Relaxed structures from a DFT study of the bcc Mo(110) / CsCl-type NiAl(110) junction

They can include metastable forms and reference structures, such as a clean host or a free molecule. Learned potentials proposed many of the starting structures, and made any amorphous part.

The stack (20 Al, 30 Mo and 20 Ni atoms), relaxed in r2SCAN under constraints:
70
Lattice="5.5924 0 0 0 7.9089 0 0 0 33" pbc="T T F"
Mo 0.932 1.318 6.5
Mo 3.728 1.318 6.5
Mo 0 3.954 6.5
Mo 2.796 3.954 6.5
Mo 1.864 6.591 6.5
Mo 4.66 6.591 6.5
Mo 0 0 8.679
Mo 2.796 0 8.679
Mo 1.864 2.636 8.679
Mo 4.66 2.636 8.679
Mo 0.932 5.273 8.679
Mo 3.728 5.273 8.679
Mo 0.932 1.318 10.863
Mo 3.728 1.318 10.863
Mo 0.004 3.954 10.869
Mo 2.8 3.954 10.869
Mo 1.861 6.591 10.869
Mo 4.657 6.591 10.869
Mo 1.867 2.641 13.046
Mo 4.663 2.641 13.046
Mo 0.932 5.273 13.038
Mo 3.728 5.273 13.038
Mo 2.793 7.905 13.046
Mo 5.59 7.905 13.046
Mo 0.933 1.319 15.204
Mo 3.729 1.319 15.204
Mo 2.74 3.922 15.187
Mo 5.536 3.922 15.187
Mo 1.92 6.624 15.186
Mo 4.716 6.624 15.186
Al 2.333 1.323 17.51
Al 5.129 1.323 17.51
Ni 0.981 3.269 17.472
Ni 3.778 3.269 17.472
Al 2.334 5.277 17.489
Al 5.13 5.277 17.489
Ni 0.888 7.284 17.472
Ni 3.685 7.284 17.472
Al 2.346 3.303 19.54
Al 5.142 3.303 19.54
Ni 0.935 5.277 19.532
Ni 3.731 5.277 19.532
Al 2.32 7.252 19.54
Al 5.116 7.252 19.54
Ni 0.935 1.322 19.556
Ni 3.731 1.322 19.556
Al 2.333 1.323 21.604
Al 5.129 1.323 21.604
Ni 0.937 3.295 21.606
Ni 3.733 3.295 21.606
Al 2.333 5.278 21.593
Al 5.129 5.278 21.593
Ni 0.933 7.26 21.606
Ni 3.73 7.26 21.606
Ni 0.935 1.323 23.653
Ni 3.731 1.323 23.653
Al 2.333 3.301 23.653
Al 5.129 3.301 23.653
Ni 0.935 5.278 23.653
Ni 3.731 5.278 23.653
Al 2.333 7.255 23.653
Al 5.129 7.255 23.653
Al 2.333 1.323 25.708
Al 5.129 1.323 25.708
Ni 0.935 3.301 25.708
Ni 3.731 3.301 25.708
Al 2.333 5.278 25.708
Al 5.129 5.278 25.708
Ni 0.935 7.255 25.708
Ni 3.731 7.255 25.708

The stack (20 Al, 30 Mo and 20 Ni atoms), relaxed in r2SCAN under constraints:
70
Lattice="5.5924 0 0 0 7.9089 0 0 0 33" pbc="T T F"
Mo 0.932 1.318 6.5
Mo 3.728 1.318 6.5
Mo 0 3.954 6.5
Mo 2.796 3.954 6.5
Mo 1.864 6.591 6.5
Mo 4.66 6.591 6.5
Mo 0 0 8.679
Mo 2.796 0 8.679
Mo 1.864 2.636 8.679
Mo 4.66 2.636 8.679
Mo 0.932 5.273 8.679
Mo 3.728 5.273 8.679
Mo 0.932 1.318 10.871
Mo 3.728 1.318 10.871
Mo 0 3.952 10.864
Mo 2.796 3.952 10.864
Mo 1.864 6.593 10.864
Mo 4.66 6.593 10.864
Mo 0.932 5.273 13.024
Mo 3.728 5.273 13.024
Mo 0.01 0.011 13.055
Mo 2.806 0.011 13.055
Mo 1.853 2.626 13.056
Mo 4.649 2.626 13.056
Mo 0.934 1.319 15.245
Mo 3.731 1.319 15.245
Mo 2.723 3.972 15.167
Mo 5.519 3.972 15.167
Mo 1.934 6.573 15.165
Mo 4.73 6.573 15.165
Ni 2.337 1.335 17.517
Ni 5.134 1.335 17.518
Al 1.012 3.285 17.474
Al 3.809 3.285 17.474
Ni 2.339 5.286 17.491
Ni 5.135 5.286 17.491
Al 0.865 7.29 17.472
Al 3.662 7.29 17.472
Ni 2.35 3.324 19.544
Ni 5.146 3.324 19.544
Al 0.94 5.286 19.535
Al 3.736 5.286 19.535
Ni 2.325 7.248 19.543
Ni 5.121 7.248 19.542
Al 0.939 1.332 19.559
Al 3.736 1.332 19.559
Ni 2.338 1.331 21.616
Ni 5.134 1.331 21.616
Al 0.943 3.309 21.599
Al 3.739 3.309 21.599
Ni 2.338 5.285 21.603
Ni 5.134 5.285 21.602
Al 0.937 7.262 21.599
Al 3.733 7.262 21.599
Al 0.94 1.331 23.654
Al 3.736 1.331 23.654
Ni 2.338 3.308 23.654
Ni 5.134 3.308 23.654
Al 0.94 5.285 23.654
Al 3.736 5.285 23.654
Ni 2.338 7.263 23.654
Ni 5.134 7.263 23.654
Ni 2.338 1.331 25.709
Ni 5.134 1.331 25.709
Al 0.94 3.308 25.709
Al 3.736 3.308 25.709
Ni 2.338 5.285 25.709
Ni 5.134 5.285 25.709
Al 0.94 7.263 25.709
Al 3.736 7.263 25.709

One of the parted halves (30 Mo atoms), relaxed in r2SCAN with the first 12 atoms held:
30
Lattice="5.5924 0 0 0 7.9089 0 0 0 33" pbc="T T F"
Mo 0.932 1.318 6.5
Mo 3.728 1.318 6.5
Mo 0 3.954 6.5
Mo 2.796 3.954 6.5
Mo 1.864 6.591 6.5
Mo 4.66 6.591 6.5
Mo 0 0 8.679
Mo 2.796 0 8.679
Mo 1.864 2.636 8.679
Mo 4.66 2.636 8.679
Mo 0.932 5.273 8.679
Mo 3.728 5.273 8.679
Mo 0.932 1.319 10.863
Mo 3.728 1.317 10.864
Mo 2.797 3.956 10.863
Mo 5.592 3.953 10.864
Mo 1.863 6.59 10.864
Mo 4.661 6.592 10.864
Mo 0 0 13.068
Mo 2.796 0 13.068
Mo 1.864 2.637 13.068
Mo 4.66 2.636 13.068
Mo 0.931 5.272 13.068
Mo 3.728 5.273 13.068
Mo 0.931 1.318 15.115
Mo 3.728 1.317 15.115
Mo 2.795 3.954 15.114
Mo 5.591 3.952 15.115
Mo 1.863 6.59 15.115
Mo 4.661 6.591 15.115

One of the parted halves (20 Al and 20 Ni atoms), relaxed in r2SCAN with the first 16 atoms held:
40
Lattice="5.5924 0 0 0 7.9089 0 0 0 33" pbc="T T F"
Ni 0.935 1.323 23.653
Ni 3.731 1.323 23.653
Al 2.333 3.301 23.653
Al 5.129 3.301 23.653
Ni 0.935 5.278 23.653
Ni 3.731 5.278 23.653
Al 2.333 7.255 23.653
Al 5.129 7.255 23.653
Al 2.333 1.323 25.708
Al 5.129 1.323 25.708
Ni 0.935 3.301 25.708
Ni 3.731 3.301 25.708
Al 2.333 5.278 25.708
Al 5.129 5.278 25.708
Ni 0.935 7.255 25.708
Ni 3.731 7.255 25.708
Al 2.333 1.321 17.38
Al 5.129 1.321 17.38
Al 2.333 5.276 17.38
Al 5.129 5.276 17.38
Ni 0.935 3.298 17.605
Ni 3.731 3.298 17.605
Ni 0.935 7.253 17.606
Ni 3.731 7.253 17.606
Al 2.333 3.299 19.545
Al 5.129 3.299 19.545
Al 2.333 7.253 19.546
Al 5.129 7.254 19.546
Ni 0.935 1.322 19.558
Ni 3.731 1.321 19.558
Ni 0.935 5.276 19.558
Ni 3.732 5.276 19.558
Al 2.333 1.322 21.602
Al 5.129 1.323 21.602
Ni 0.935 3.299 21.594
Ni 3.731 3.3 21.596
Al 2.333 5.277 21.602
Al 5.129 5.277 21.602
Ni 0.935 7.254 21.596
Ni 3.732 7.255 21.596
